Relaxed crystal structures

LiSc(CN2)2 (Pbcn), relaxed in r2SCAN+rVV10:
{"group": "Pbcn", "cell": {"a": 9.601, "b": 6.591, "c": 5.718}, "sites": [["Sc", "4c", 0, 0.1335, 0.25], ["Li", "4c", 0, 0.6161, 0.25], ["C", "8d", 0.2513, 0.3795, 0.4158], ["N", "8d", 0.1254, 0.3702, 0.4054], ["N", "8d", 0.3796, 0.3901, 0.4265]]}

AlSiCN (Pmc21), relaxed in r2SCAN+rVV10:
{"group": "Pmc2_1", "cell": {"a": 3.09, "b": 5.392, "c": 4.974}, "sites": [["Al", "2a", 0, 0.3312, 0], ["Si", "2b", 0.5, 0.8378, 0.0069], ["C", "2a", 0, 0.3141, 0.3986], ["N", "2b", 0.5, 0.8509, 0.3734]]}
